Relaxed point defects in Mg2SnSe4 (Cmmm)

Each is one defect in a periodic cell, named by the atoms that it adds and removes. Nearby atoms may have rearranged, and its site needn't be the most stable one. Unless it was free, the lattice is the bulk crystal's, which may come from another functional.

One interstitial Ag atom (AgMg4Se8Sn2), relaxed in r2SCAN+rVV10 with the lattice free:
15
Lattice="0 0 7.7635 3.9132 5.5417 -3.8817 -3.9132 5.5417 3.8817" pbc="T T T"
Se 2.004 5.619 0.04
Mg 2.005 2.849 0.067
Ag 0.048 0.078 2.008
Se 0.048 2.846 2.008
Sn 0.048 5.619 2.008
Se 0.048 8.393 2.008
Mg -1.908 2.849 3.949
Mg 2.005 2.849 3.949
Se -1.908 5.619 3.976
Se 2.004 5.619 3.976
Se 0.048 2.892 5.889
Sn 0.048 5.619 5.889
Se 0.048 8.347 5.889
Mg -1.908 2.849 7.83
Se -1.908 5.619 7.803
